Relaxed structures from a DFT study of these cases:
- an O vacancy with added F near the interface of amorphous HfO2 on amorphous In2O3
- an O vacancy near the interface of amorphous HfO2 on amorphous In2O3

They can include metastable forms and reference structures, such as a clean host or a free molecule. Learned potentials proposed many of the starting structures, and made any amorphous part.

A periodic cell (Hf40In52O157, charge +2), relaxed in r2SCAN:
249
Lattice="11 0 0 0 11 0 0 0 26.2338" pbc="T T T"
O 9.507 7.178 0.249
Hf 7.692 8.173 0.195
Hf 5.654 5.444 0.328
O 5.817 9.479 0.257
O 10.965 4.596 0.414
In 1.823 5.686 0.485
O 3.942 6.407 0.499
In 9.799 0.256 0.648
O 1.036 0.846 0.577
O 7.691 0.926 0.754
O 2.689 3.686 0.993
O 2.772 9.675 1.116
In 4.29 8.268 1.349
In 5.695 0.343 1.408
In 0.728 2.923 1.421
O 3.749 1.28 1.602
O 6.534 7.159 1.617
O 8.651 9.387 1.632
O 9.869 2.005 1.933
In 10.728 8.307 1.852
O 1.512 7.192 2.026
In 7.877 2.865 2.056
O 5.593 4.573 2.11
In 2.098 0.145 2.462
O 6.078 1.988 2.692
In 4.192 3.053 2.706
O 0.95 4.696 2.917
O 0.202 10.132 3.037
O 8.175 4.673 3.182
O 5.599 10.152 3.232
O 1.315 1.929 3.305
O 4.299 7.427 3.349
In 7.479 9.199 3.293
In 6.322 6.004 3.463
In 10.114 5.341 3.593
In 2.366 6.387 3.716
O 9.982 7.449 3.683
In 10.254 1.46 3.97
O 8.218 1.977 4.128
O 3.499 4.486 4.155
O 7.086 7.616 4.476
O 2.669 10.534 4.501
In 6.322 0.914 4.631
In 1.593 3.56 4.645
O 4.333 1.971 4.681
In 4.242 9.006 4.808
O 10.411 3.437 4.909
O 7.898 10.4 4.938
In 0.779 9.539 4.993
O 2.25 8.005 5.187
In 8.128 3.692 5.352
O 6.324 5.024 5.412
O 1.29 5.569 5.511
In 8.883 7.549 5.575
O 10.723 0.44 5.703
O 9.185 5.527 5.675
In 4.77 3.651 5.862
In 3.215 0.818 6.147
O 5.088 10.619 6.144
O 6.68 2.389 6.302
O 1.866 2.527 6.438
O 10.347 8.843 6.441
O 4.586 7.862 6.63
In 8.996 10.537 6.656
In 10.773 4.802 6.824
In 2.627 6.677 6.885
O 4.121 5.142 7.223
In 5.963 6.288 7.198
O 7.554 7.858 7.166
O 4.213 2.258 7.543
In 0.349 1.572 7.55
O 1.901 10.861 7.619
O 9.811 3.092 7.662
In 5.702 9.321 7.842
In 6.042 1.39 8.044
O 1.5 4.939 8.086
O 7.422 10.746 8.094
O 10.143 0.062 8.394
O 1.58 7.639 8.39
O 9.827 5.953 8.479
In 0.452 9.343 8.504
In 2.942 3.576 8.555
O 7.199 5.09 8.618
In 8.19 7.19 9.066
O 5.944 7.638 9.101
O 4.745 10.857 9.079
O 1.514 2.09 9.388
In 9.047 3.991 9.397
In 0.658 6.123 9.535
In 2.735 0.311 9.608
O 9.649 8.736 9.597
O 6.479 2.165 9.925
In 8.675 10.79 9.958
O 4.074 4.277 10.094
In 6.088 4.268 10.214
O 1.439 9.88 10.381
O 10.742 4.482 10.531
O 9.377 1.769 10.647
O 6.733 9.924 10.882
In 5.533 0.66 11.107
In 0.367 2.575 11.158
O 7.973 7.261 11.195
In 5.699 7.841 11.156
O 7.963 4.178 11.255
O 3.618 7.311 11.284
O 3.557 1.067 11.418
O 0.669 6.992 11.401
O 5.833 5.759 11.742
In 9.849 8.148 11.663
In 2.077 8.554 11.841
O 1.997 4.105 11.894
In 3.752 5.307 11.956
O 9.166 10.176 11.974
In 8.268 2.427 12.39
In 0.309 5.246 12.697
In 7.756 5.732 12.743
O 6.734 0.923 12.853
O 0.919 1.386 12.878
In 2.956 2.374 13.007
O 10.254 3.497 12.978
In 7.327 9.915 13.016
O 4.604 3.615 13.133
O 5.846 8.505 13.185
O 0.245 8.946 13.202
O 9.62 6.67 13.278
O 3.134 9.079 13.547
In 10.378 10.844 13.521
O 7.311 3.577 14.034
O 9.174 1.491 14.087
O 4.078 6.024 14.185
O 1.637 3.796 14.417
O 0.948 6.337 14.466
O 3.576 1.06 14.569
O 6.874 6.018 14.611
Hf 0.15 2.564 14.669
Hf 4.49 8.058 14.725
O 8.825 9.409 14.705
Hf 5.468 4.335 14.774
In 2.19 10.443 14.758
Hf 10.592 7.739 14.881
O 0.459 0.486 15.26
Hf 2.493 5.442 15.504
Hf 8.077 2.468 15.613
O 9.715 3.728 15.677
O 1.084 8.791 15.71
O 6.074 8.367 15.888
O 3.682 3.856 15.98
O 5.998 2.539 16.077
O 3.78 9.805 16.089
Hf 4.738 0.756 16.191
O 9.351 6.606 16.222
O 3.293 7.208 16.279
Hf 7.188 6.886 16.433
O 9.082 0.995 16.57
Hf 8.335 10.123 16.59
O 0.862 2.459 16.679
O 5.733 5.403 16.706
O 6.359 10.799 17.036
Hf 9.428 4.851 17.328
O 1.731 5.097 17.341
Hf 2.308 8.606 17.344
O 10.197 9.801 17.274
Hf 0.077 0.759 17.514
O 8.035 3.371 17.494
O 3.576 1.252 17.606
Hf 2.532 3.171 17.67
O 7.988 8.45 17.71
O 1.609 10.472 17.898
Hf 6.241 4.089 18.053
O 0.719 7.518 18.121
O 7.683 5.734 18.243
O 4.424 3.43 18.563
O 10.623 4.532 18.81
O 8.275 10.623 18.812
Hf 10.095 8.599 18.925
O 1.468 1.7 19.021
Hf 6.475 9.839 18.972
O 10.039 1.636 19.077
O 3.258 9.098 19.17
Hf 2.892 0.202 19.416
Hf 1.243 5.874 19.372
O 5.886 7.974 19.357
O 2.126 3.939 19.626
O 3.185 6.298 19.562
O 4.988 10.982 19.715
O 9.059 7.244 19.935
O 6.116 4.58 20.067
Hf 0.21 2.985 20.164
Hf 7.15 6.512 20.219
O 10.46 9.987 20.277
Hf 8.865 0.687 20.437
Hf 4.085 3.727 20.529
Hf 4.037 7.722 20.502
O 7.171 1.898 20.613
O 0.473 7.528 20.579
O 3.624 1.764 20.826
O 7.067 10.28 21.028
O 0.296 4.981 21.18
O 1.921 10.778 21.209
O 8.417 5.194 21.29
O 9.55 2.562 21.374
Hf 5.594 0.849 21.513
O 5.482 6.727 21.483
Hf 9.889 6.574 21.849
Hf 0.839 9.152 21.764
Hf 7.444 3.562 21.866
O 1.07 2.521 21.996
O 3.174 4.768 21.979
O 7.788 7.643 22.006
O 2.765 8.113 22.009
O 5.354 2.922 22.141
O 9.253 0.184 22.381
O 9.999 8.574 22.635
O 4.242 10.948 22.692
Hf 2.455 1.113 22.823
Hf 8 9.61 22.862
Hf 1.303 4.484 23.02
O 6.435 4.844 23.198
O 0.669 6.527 23.166
Hf 10.2 1.827 23.306
Hf 6.45 6.864 23.374
O 6.751 0.386 23.521
O 8.184 2.849 23.556
Hf 4.421 4.44 23.617
O 6.128 8.886 23.628
O 0.779 0.63 23.792
O 2.973 2.861 23.816
O 1.159 9.084 23.82
O 9.237 6.309 23.89
O 4.524 6.485 23.912
O 10.739 3.701 24.006
Hf 2.609 7.354 23.985
O 2.479 5.265 24.515
Hf 5.004 10.348 24.521
Hf 10.455 7.918 24.676
O 3.112 0.46 24.844
O 8.552 9.042 24.774
O 3.516 8.94 24.918
O 9.331 1.176 25.048
Hf 7.395 1.81 25.115
In 9.379 4.786 25.339
O 6.886 6.588 25.386
O 4.977 3.885 25.49
O 5.454 1.143 25.605
O 1.268 7.406 25.591
Hf 1.77 10.113 25.573
In 3.523 2.263 25.88
O 7.77 3.685 26.226
O 10.854 9.521 26.223

A periodic cell (Hf40In52O157), relaxed in r2SCAN:
249
Lattice="11 0 0 0 11 0 0 0 26.2338" pbc="T T T"
O 5.88 9.489 0.135
O 9.509 7.152 0.204
Hf 7.678 8.182 0.179
Hf 5.596 5.502 0.342
O 0.007 4.599 0.387
In 1.837 5.717 0.518
O 3.924 6.493 0.532
O 1.039 0.845 0.564
In 9.82 0.26 0.664
O 7.713 0.895 0.741
O 2.705 3.695 0.983
O 2.81 9.668 1.09
In 5.714 0.327 1.367
In 0.739 2.936 1.426
In 4.389 8.326 1.508
O 3.771 1.282 1.586
O 6.478 7.195 1.604
O 8.641 9.339 1.627
O 9.85 2.029 1.94
In 10.709 8.297 1.859
O 1.5 7.211 2.035
In 7.867 2.933 2.084
O 5.624 4.534 2.082
In 2.104 0.137 2.445
O 6.12 1.913 2.702
In 4.221 3.031 2.712
O 0.97 4.707 2.911
O 8.223 4.844 2.898
O 5.43 9.881 2.959
O 0.195 10.136 2.982
O 1.315 1.928 3.284
In 7.408 9.2 3.271
O 4.296 7.321 3.43
In 6.395 5.948 3.469
In 10.101 5.314 3.588
In 2.352 6.387 3.73
O 10.046 7.442 3.714
In 10.225 1.525 3.975
O 8.212 2.189 4.212
O 3.53 4.453 4.153
O 7.102 7.607 4.463
O 2.651 10.545 4.476
In 1.63 3.552 4.633
In 6.366 1.024 4.703
O 4.378 1.966 4.695
In 4.201 8.978 4.81
O 7.865 10.501 4.83
O 10.479 3.471 4.917
In 0.746 9.548 4.956
O 2.221 8.028 5.196
O 6.395 4.97 5.434
O 1.366 5.565 5.528
In 8.898 7.547 5.559
O 10.668 0.452 5.674
In 8.224 3.633 5.738
O 9.2 5.525 5.663
In 4.78 3.658 5.884
In 3.222 0.798 6.142
O 5.086 10.579 6.083
O 6.676 2.358 6.435
O 1.87 2.518 6.433
O 10.328 8.868 6.44
O 4.573 7.845 6.642
In 8.94 10.529 6.629
In 10.827 4.861 6.814
In 2.652 6.702 6.902
O 7.552 7.87 7.143
O 4.132 5.134 7.243
In 5.976 6.284 7.183
In 0.32 1.583 7.508
O 4.198 2.231 7.564
O 9.696 3.148 7.559
O 1.879 10.869 7.607
In 5.675 9.316 7.835
O 1.498 4.944 8.114
O 7.393 10.726 8.109
In 6.01 1.377 8.16
O 10.111 0.093 8.367
O 1.581 7.658 8.401
O 9.832 5.981 8.47
In 0.434 9.363 8.471
In 2.936 3.569 8.555
O 7.206 5.065 8.611
In 8.188 7.223 9.054
O 5.956 7.627 9.1
O 4.712 10.831 9.111
O 1.469 2.105 9.375
In 9.04 4.028 9.389
In 0.656 6.151 9.543
In 2.699 0.326 9.599
O 9.643 8.759 9.599
In 8.664 10.802 9.95
O 6.451 2.145 10.048
O 4.067 4.265 10.107
In 6.085 4.271 10.22
O 1.396 9.9 10.383
O 10.731 4.5 10.528
O 9.361 1.778 10.657
O 6.682 9.905 10.935
In 5.479 0.629 11.186
In 0.342 2.581 11.153
O 7.975 7.272 11.197
In 5.691 7.854 11.153
O 7.96 4.191 11.278
O 3.612 7.321 11.288
O 3.501 1.064 11.441
O 0.668 7.004 11.42
O 5.822 5.767 11.75
In 9.85 8.166 11.657
In 2.076 8.579 11.819
O 1.983 4.117 11.905
In 3.741 5.313 11.946
O 9.139 10.182 11.985
In 8.216 2.413 12.38
In 0.294 5.261 12.696
In 7.752 5.755 12.737
O 6.697 0.897 12.94
O 0.895 1.397 12.89
In 2.933 2.39 13.007
O 10.245 3.513 12.99
In 7.316 9.893 13.041
O 4.59 3.62 13.147
O 5.851 8.461 13.22
O 0.244 8.967 13.215
O 9.615 6.692 13.291
O 3.132 9.081 13.545
In 10.374 10.864 13.502
O 7.288 3.562 14.047
O 9.162 1.501 14.083
O 4.074 6.023 14.196
O 1.634 3.794 14.43
O 0.937 6.338 14.483
O 3.56 1.066 14.57
O 6.889 6.008 14.626
Hf 0.136 2.572 14.665
Hf 4.479 8.052 14.723
O 8.828 9.382 14.731
In 2.174 10.444 14.742
Hf 5.462 4.338 14.776
Hf 10.581 7.752 14.883
O 0.45 0.49 15.265
Hf 2.484 5.442 15.504
Hf 8.068 2.467 15.612
O 9.701 3.733 15.68
O 1.083 8.797 15.718
O 6.034 8.344 15.928
O 3.678 3.855 15.987
O 5.99 2.549 16.104
O 3.766 9.81 16.088
Hf 4.731 0.756 16.177
O 9.356 6.612 16.242
O 3.283 7.202 16.288
Hf 7.183 6.885 16.44
O 9.091 1.001 16.565
Hf 8.343 10.133 16.593
O 0.857 2.467 16.682
O 5.724 5.402 16.713
O 6.356 10.795 17.009
Hf 9.424 4.851 17.332
O 1.731 5.094 17.345
Hf 2.316 8.613 17.34
O 10.199 9.804 17.286
Hf 0.084 0.76 17.509
O 8.036 3.364 17.502
O 3.574 1.248 17.599
Hf 2.532 3.169 17.667
O 7.986 8.46 17.716
O 1.608 10.471 17.912
Hf 6.235 4.077 18.045
O 0.732 7.514 18.118
O 7.678 5.728 18.24
O 4.423 3.419 18.566
O 10.625 4.532 18.809
O 8.254 10.66 18.788
Hf 10.108 8.582 18.919
O 1.476 1.703 19.018
Hf 6.473 9.838 18.956
O 10.049 1.636 19.07
O 3.27 9.098 19.169
Hf 2.899 0.203 19.417
Hf 1.251 5.872 19.371
O 5.892 7.969 19.357
O 2.132 3.941 19.624
O 3.192 6.3 19.556
O 4.994 10.983 19.706
O 9.065 7.228 19.918
O 6.115 4.572 20.061
Hf 0.218 2.986 20.163
Hf 7.15 6.503 20.218
O 10.447 9.979 20.265
Hf 8.867 0.688 20.424
Hf 4.089 3.718 20.533
Hf 4.045 7.718 20.503
O 7.172 1.893 20.599
O 0.476 7.528 20.571
O 3.621 1.761 20.822
O 7.077 10.267 21
O 0.304 4.981 21.175
O 1.913 10.778 21.197
O 8.423 5.181 21.274
O 9.556 2.559 21.358
Hf 5.606 0.836 21.521
O 5.485 6.718 21.483
Hf 9.889 6.566 21.845
Hf 0.84 9.152 21.761
Hf 7.446 3.551 21.855
O 1.079 2.528 21.989
O 3.18 4.769 21.973
O 7.795 7.63 21.984
O 2.761 8.103 21.997
O 5.357 2.909 22.135
O 9.254 0.182 22.364
O 10 8.571 22.617
O 4.231 10.941 22.668
Hf 2.46 1.112 22.823
Hf 7.996 9.608 22.84
Hf 1.303 4.483 23.028
O 6.44 4.836 23.177
O 0.659 6.521 23.167
Hf 10.198 1.827 23.302
Hf 6.478 6.852 23.379
O 6.742 0.366 23.474
O 8.177 2.802 23.52
Hf 4.427 4.443 23.618
O 6.119 8.872 23.566
O 0.779 0.629 23.766
O 2.975 2.865 23.81
O 1.156 9.083 23.804
O 9.215 6.308 23.863
O 4.545 6.482 23.926
O 10.723 3.711 23.99
Hf 2.618 7.355 23.983
O 2.49 5.271 24.506
Hf 5.017 10.334 24.509
Hf 10.458 7.924 24.664
O 8.54 9.023 24.744
O 3.116 0.461 24.838
O 3.518 8.953 24.858
O 9.352 1.158 25.037
Hf 7.422 1.815 25.131
In 9.385 4.837 25.376
O 6.895 6.561 25.389
O 4.974 3.919 25.491
O 5.469 1.161 25.574
O 1.281 7.418 25.578
Hf 1.789 10.092 25.582
In 3.534 2.268 25.878
O 7.82 3.631 26.184
O 10.851 9.515 26.2

A periodic cell (Hf40In52O157, charge +2), relaxed in HSE06:
249
Lattice="11 0 0 0 11 0 0 0 26.2338" pbc="T T T"
O 10.849 9.522 0.005
Hf 7.693 8.157 0.225
Hf 5.618 5.484 0.339
O 9.503 7.2 0.287
O 5.774 9.473 0.294
O 10.964 4.561 0.405
In 1.801 5.661 0.489
O 3.907 6.43 0.496
O 1.016 0.858 0.586
In 9.793 0.249 0.66
O 7.692 0.905 0.761
O 2.677 3.675 0.992
O 2.728 9.701 1.111
In 4.216 8.289 1.334
In 5.69 0.352 1.419
In 0.72 2.911 1.432
O 3.748 1.293 1.617
O 6.534 7.111 1.599
O 8.628 9.386 1.663
In 10.736 8.297 1.863
O 9.865 1.98 1.959
O 1.508 7.162 2.024
In 7.891 2.853 2.053
O 5.571 4.597 2.116
In 2.081 0.156 2.465
O 6.085 2.007 2.681
In 4.201 3.067 2.706
O 0.931 4.679 2.918
O 0.227 10.092 3.04
O 8.189 4.666 3.177
O 1.297 1.928 3.315
O 4.269 7.504 3.332
In 7.475 9.261 3.328
O 5.613 10.21 3.264
In 6.379 6.004 3.442
In 10.12 5.335 3.605
In 2.368 6.404 3.72
O 10.016 7.421 3.692
In 10.244 1.502 4.005
O 8.211 2.01 4.14
O 3.481 4.5 4.144
O 7.141 7.622 4.433
O 2.658 10.554 4.517
In 6.312 0.953 4.636
In 1.593 3.569 4.638
O 4.338 2.012 4.684
In 4.22 9.039 4.813
O 10.414 3.453 4.929
In 0.776 9.55 4.995
O 7.88 10.448 4.964
O 2.244 8.013 5.193
In 8.103 3.723 5.336
O 6.316 5.054 5.397
O 1.296 5.571 5.514
In 8.904 7.537 5.566
O 10.709 0.448 5.705
O 9.188 5.519 5.688
In 4.761 3.691 5.858
In 3.211 0.848 6.146
O 5.068 10.656 6.152
O 6.669 2.428 6.3
O 1.846 2.521 6.42
O 10.335 8.858 6.419
O 4.596 7.906 6.625
In 8.998 10.539 6.663
In 10.784 4.793 6.824
In 2.621 6.693 6.879
O 7.569 7.839 7.148
O 4.129 5.191 7.204
In 5.963 6.327 7.188
O 4.206 2.304 7.53
In 0.357 1.571 7.563
O 1.903 10.886 7.635
O 9.852 3.106 7.708
In 5.688 9.361 7.843
In 6.032 1.412 8.024
O 1.51 4.946 8.088
O 7.419 10.768 8.086
O 10.145 0.06 8.394
O 1.553 7.642 8.366
O 9.83 5.958 8.484
In 0.465 9.361 8.518
In 2.941 3.589 8.572
O 7.197 5.127 8.621
In 8.195 7.212 9.051
O 5.956 7.691 9.094
O 4.743 10.893 9.065
O 1.526 2.098 9.4
In 9.058 4.037 9.397
In 0.656 6.128 9.523
In 2.744 0.327 9.62
O 9.659 8.744 9.597
O 6.463 2.192 9.892
In 8.678 10.793 9.963
O 4.089 4.303 10.078
In 6.098 4.282 10.196
O 1.484 9.866 10.371
O 10.756 4.484 10.529
O 9.387 1.745 10.678
O 6.742 9.957 10.864
In 5.552 0.691 11.087
In 5.701 7.84 11.146
In 0.363 2.577 11.16
O 7.97 4.176 11.247
O 7.978 7.266 11.175
O 3.628 7.306 11.302
O 3.583 1.084 11.412
O 0.667 6.996 11.383
O 5.843 5.762 11.722
In 9.848 8.146 11.655
In 2.081 8.541 11.836
O 2.009 4.115 11.9
In 3.766 5.298 11.948
O 9.165 10.157 11.979
In 8.287 2.435 12.393
In 0.32 5.245 12.681
In 7.757 5.743 12.721
O 6.756 0.932 12.822
O 0.922 1.39 12.867
In 2.962 2.369 13.008
O 10.27 3.505 12.977
In 7.321 9.929 12.993
O 4.6 3.616 13.126
O 5.841 8.53 13.159
O 0.235 8.941 13.194
O 9.621 6.664 13.251
O 3.114 9.078 13.539
In 10.37 10.835 13.523
O 7.315 3.559 14.035
O 9.19 1.493 14.083
O 4.081 6.014 14.18
O 1.653 3.778 14.418
O 0.945 6.318 14.453
O 3.575 1.05 14.569
O 6.883 6.003 14.588
Hf 0.16 2.555 14.661
Hf 4.479 8.047 14.703
O 8.817 9.418 14.71
Hf 5.478 4.325 14.765
In 2.192 10.435 14.759
Hf 10.595 7.725 14.858
O 0.465 0.472 15.242
Hf 2.497 5.426 15.495
Hf 8.087 2.462 15.609
O 9.724 3.715 15.684
O 1.069 8.781 15.707
O 6.05 8.334 15.868
O 3.696 3.854 15.981
O 6.006 2.519 16.067
O 3.77 9.799 16.081
Hf 4.739 0.745 16.19
O 9.348 6.596 16.211
O 3.276 7.209 16.252
Hf 7.188 6.879 16.416
O 9.094 0.992 16.567
Hf 8.35 10.123 16.602
O 0.878 2.439 16.669
O 5.751 5.386 16.684
O 6.359 10.779 17.025
Hf 9.427 4.845 17.323
O 1.745 5.084 17.337
Hf 2.302 8.602 17.334
O 10.198 9.8 17.31
Hf 0.085 0.753 17.515
O 8.031 3.372 17.482
O 3.587 1.242 17.612
Hf 2.541 3.16 17.666
O 7.966 8.448 17.7
O 1.613 10.464 17.902
Hf 6.243 4.089 18.048
O 0.723 7.506 18.125
O 7.679 5.73 18.236
O 4.432 3.424 18.565
O 10.629 4.519 18.798
O 8.263 10.626 18.815
Hf 10.107 8.581 18.947
O 1.477 1.694 19.015
Hf 6.474 9.827 18.967
O 10.052 1.615 19.085
O 3.26 9.09 19.159
Hf 2.894 0.192 19.418
Hf 1.247 5.859 19.365
O 5.884 7.969 19.376
O 2.133 3.929 19.621
O 3.176 6.302 19.568
O 4.991 10.961 19.729
O 9.042 7.246 19.948
O 6.118 4.572 20.064
Hf 0.215 2.973 20.163
Hf 7.144 6.503 20.233
O 10.455 9.972 20.294
Hf 8.87 0.669 20.446
Hf 4.091 3.71 20.529
Hf 4.027 7.723 20.505
O 7.18 1.886 20.638
O 0.453 7.523 20.574
O 3.632 1.748 20.83
O 7.075 10.27 21.034
O 0.295 4.964 21.169
O 1.923 10.762 21.215
O 8.415 5.183 21.297
O 9.566 2.53 21.379
Hf 5.606 0.831 21.52
O 5.471 6.725 21.485
Hf 0.834 9.138 21.778
Hf 7.436 3.556 21.882
Hf 9.888 6.562 21.86
O 1.081 2.508 21.992
O 3.18 4.747 21.976
O 7.782 7.616 22.036
O 2.753 8.114 22.013
O 5.357 2.913 22.139
O 9.253 0.162 22.39
O 9.992 8.549 22.649
O 4.247 10.954 22.708
Hf 2.47 1.114 22.817
Hf 7.993 9.595 22.876
Hf 1.31 4.473 23.006
O 0.692 6.517 23.131
O 6.422 4.845 23.197
Hf 10.206 1.8 23.307
Hf 6.412 6.868 23.382
O 6.75 0.371 23.532
O 8.191 2.834 23.562
Hf 4.411 4.432 23.625
O 6.112 8.889 23.63
O 0.798 0.613 23.794
O 2.982 2.855 23.819
O 1.133 9.064 23.839
O 9.287 6.272 23.922
O 4.498 6.48 23.918
O 10.755 3.67 23.993
Hf 2.58 7.346 23.995
O 2.473 5.251 24.504
Hf 4.991 10.344 24.539
Hf 10.439 7.905 24.698
O 8.534 9.014 24.784
O 3.119 0.479 24.857
O 3.481 8.955 24.923
O 9.34 1.151 25.052
Hf 7.408 1.785 25.124
In 9.399 4.717 25.315
O 6.867 6.593 25.382
O 4.976 3.897 25.501
O 5.461 1.136 25.618
O 1.234 7.351 25.588
Hf 1.744 10.153 25.557
In 3.54 2.272 25.889
O 7.816 3.635 26.227

A periodic cell (Hf40In52O157, charge +1, net moment 1 μB), relaxed in HSE06:
249
Lattice="11 0 0 0 11 0 0 0 26.2338" pbc="T T T"
O 10.857 9.518 0.007
Hf 7.698 8.158 0.224
Hf 5.578 5.509 0.32
O 9.502 7.207 0.301
O 5.778 9.49 0.284
O 10.954 4.554 0.39
In 1.781 5.662 0.512
O 3.872 6.455 0.498
O 1.019 0.858 0.579
In 9.797 0.243 0.661
O 7.693 0.895 0.757
O 2.67 3.678 0.989
O 2.733 9.702 1.116
In 4.237 8.304 1.345
In 5.684 0.368 1.406
In 0.711 2.909 1.424
O 3.74 1.299 1.607
O 6.483 7.153 1.589
O 8.628 9.393 1.662
O 9.861 1.978 1.947
In 10.729 8.312 1.872
In 7.89 2.867 2.037
O 1.49 7.172 2.035
O 5.549 4.629 2.099
In 2.075 0.163 2.461
O 6.072 2.035 2.652
In 4.183 3.09 2.686
O 0.915 4.686 2.893
O 0.221 10.106 3.045
O 8.173 4.694 3.153
O 5.605 10.229 3.25
O 1.286 1.936 3.307
O 4.262 7.524 3.345
In 7.476 9.297 3.33
In 6.353 6.039 3.429
In 10.11 5.351 3.591
In 2.357 6.433 3.73
O 10.003 7.434 3.688
In 10.229 1.513 4
O 8.199 2.035 4.105
O 3.458 4.533 4.125
O 7.138 7.649 4.418
O 2.651 10.574 4.512
In 6.292 0.986 4.606
In 1.573 3.588 4.622
O 4.31 2.049 4.653
In 4.211 9.071 4.817
O 10.393 3.473 4.9
In 0.766 9.582 5.013
O 7.87 10.489 4.959
O 2.231 8.039 5.199
In 8.086 3.755 5.302
O 6.296 5.096 5.374
O 1.27 5.591 5.498
In 8.894 7.552 5.562
O 10.682 0.46 5.701
O 9.175 5.536 5.674
In 4.734 3.74 5.829
In 3.19 0.885 6.135
O 5.064 10.714 6.135
O 6.645 2.472 6.234
O 1.806 2.534 6.397
O 10.317 8.873 6.417
O 4.591 7.961 6.622
In 8.972 10.543 6.678
In 10.765 4.81 6.822
In 2.595 6.717 6.882
O 7.569 7.875 7.144
O 4.115 5.242 7.182
In 5.951 6.371 7.179
O 4.185 2.36 7.48
In 0.33 1.58 7.561
O 1.876 10.9 7.614
O 9.828 3.118 7.68
In 6.017 1.445 7.938
In 5.677 9.401 7.85
O 1.503 4.968 8.073
O 7.392 10.794 8.081
O 10.114 0.076 8.403
O 1.514 7.66 8.355
O 9.82 5.964 8.476
In 0.428 9.377 8.543
In 2.925 3.605 8.576
O 7.188 5.182 8.586
In 8.188 7.223 9.048
O 4.71 10.96 9.008
O 5.939 7.73 9.088
O 1.51 2.115 9.376
In 9.051 4.009 9.399
In 0.638 6.134 9.524
In 2.711 0.335 9.609
O 9.621 8.787 9.627
O 6.478 2.288 9.753
In 8.638 10.813 10.016
O 4.079 4.319 10.069
In 6.093 4.345 10.161
O 1.476 9.87 10.366
O 10.759 4.468 10.509
O 9.394 1.78 10.652
O 6.665 10.029 10.878
In 5.528 0.823 10.963
In 5.678 7.89 11.144
In 0.383 2.574 11.175
O 7.962 4.232 11.232
O 7.955 7.277 11.154
O 3.594 7.311 11.273
O 3.555 1.141 11.367
O 0.609 7.014 11.365
O 5.82 5.792 11.701
In 9.785 8.183 11.699
In 2.048 8.533 11.848
O 1.999 4.134 11.903
In 3.755 5.312 11.95
O 9.041 10.161 12.076
In 8.327 2.511 12.389
O 6.709 1.182 12.63
In 0.303 5.266 12.665
In 7.722 5.8 12.712
O 0.933 1.389 12.878
In 2.967 2.367 13.024
O 10.28 3.51 12.979
O 4.596 3.629 13.13
In 7.105 10.16 13.072
O 5.821 8.506 13.15
O 0.253 8.942 13.173
O 9.608 6.661 13.262
O 3.12 9.047 13.546
In 10.298 10.766 13.614
O 9.193 1.491 14.071
O 7.334 3.581 14.086
O 4.086 6.009 14.182
O 1.68 3.738 14.428
O 0.978 6.293 14.419
O 3.594 1.021 14.566
O 6.859 6.023 14.581
Hf 0.174 2.53 14.655
Hf 4.51 8.034 14.706
In 2.197 10.417 14.741
Hf 5.487 4.315 14.767
Hf 10.585 7.711 14.887
O 9.093 9.243 14.891
O 0.478 0.454 15.253
Hf 2.5 5.419 15.482
Hf 8.078 2.411 15.608
O 9.733 3.662 15.696
O 1.086 8.759 15.716
O 6.08 8.317 15.898
O 3.711 3.849 15.99
O 6.006 2.49 16.084
O 3.78 9.768 16.077
Hf 4.774 0.692 16.181
O 9.368 6.526 16.228
O 3.298 7.18 16.269
Hf 7.216 6.853 16.42
O 9.112 0.951 16.565
Hf 8.361 10.084 16.607
O 0.899 2.42 16.672
O 5.781 5.361 16.688
O 6.349 10.733 17.103
Hf 9.439 4.786 17.327
O 1.752 5.064 17.337
Hf 2.319 8.582 17.322
O 10.217 9.807 17.378
Hf 0.103 0.729 17.516
O 8.039 3.32 17.495
O 3.618 1.214 17.604
Hf 2.563 3.139 17.646
O 8.006 8.41 17.73
O 1.643 10.448 17.901
Hf 6.258 4.052 18.045
O 0.738 7.487 18.134
O 7.694 5.689 18.249
O 4.445 3.398 18.571
O 10.644 4.488 18.81
O 8.271 10.601 18.835
O 1.496 1.668 19.021
Hf 10.121 8.556 18.959
Hf 6.487 9.797 18.983
O 10.068 1.591 19.091
O 3.272 9.059 19.169
Hf 2.914 0.169 19.409
Hf 1.261 5.834 19.355
O 5.894 7.932 19.387
O 2.147 3.904 19.617
O 3.193 6.264 19.585
O 5 10.928 19.754
O 9.061 7.207 19.963
O 6.133 4.542 20.072
Hf 0.236 2.948 20.159
Hf 7.158 6.473 20.229
O 10.463 9.946 20.321
Hf 8.887 0.646 20.449
Hf 4.098 3.693 20.526
Hf 4.039 7.694 20.511
O 7.193 1.864 20.647
O 0.471 7.502 20.584
O 3.645 1.731 20.837
O 7.085 10.252 21.055
O 0.311 4.945 21.174
O 1.941 10.738 21.219
O 8.424 5.162 21.317
O 9.583 2.509 21.381
Hf 5.617 0.812 21.523
O 5.483 6.692 21.499
Hf 0.848 9.117 21.783
Hf 7.444 3.535 21.883
Hf 9.903 6.542 21.861
O 1.095 2.487 21.996
O 3.192 4.731 21.981
O 7.792 7.605 22.037
O 2.771 8.086 22.029
O 5.367 2.897 22.148
O 9.263 0.145 22.4
O 10.004 8.53 22.659
O 4.259 10.937 22.713
Hf 2.483 1.094 22.812
Hf 8.003 9.577 22.876
Hf 1.323 4.458 23.006
O 0.697 6.498 23.143
O 6.439 4.821 23.215
Hf 10.222 1.78 23.303
Hf 6.434 6.846 23.384
O 6.762 0.351 23.543
O 8.209 2.819 23.563
Hf 4.424 4.414 23.623
O 6.123 8.867 23.641
O 0.812 0.59 23.793
O 2.991 2.838 23.82
O 1.144 9.044 23.846
O 9.285 6.262 23.929
O 4.522 6.457 23.95
O 10.767 3.65 23.99
Hf 2.593 7.326 24.009
O 2.481 5.236 24.505
Hf 5.002 10.33 24.543
Hf 10.445 7.891 24.703
O 8.543 9.008 24.79
O 3.128 0.465 24.857
O 3.488 8.942 24.929
O 9.354 1.136 25.051
Hf 7.419 1.764 25.118
In 9.394 4.685 25.291
O 6.881 6.582 25.393
O 4.965 3.898 25.511
O 5.462 1.143 25.606
O 1.234 7.337 25.594
Hf 1.752 10.143 25.555
In 3.533 2.267 25.883
O 7.826 3.609 26.213
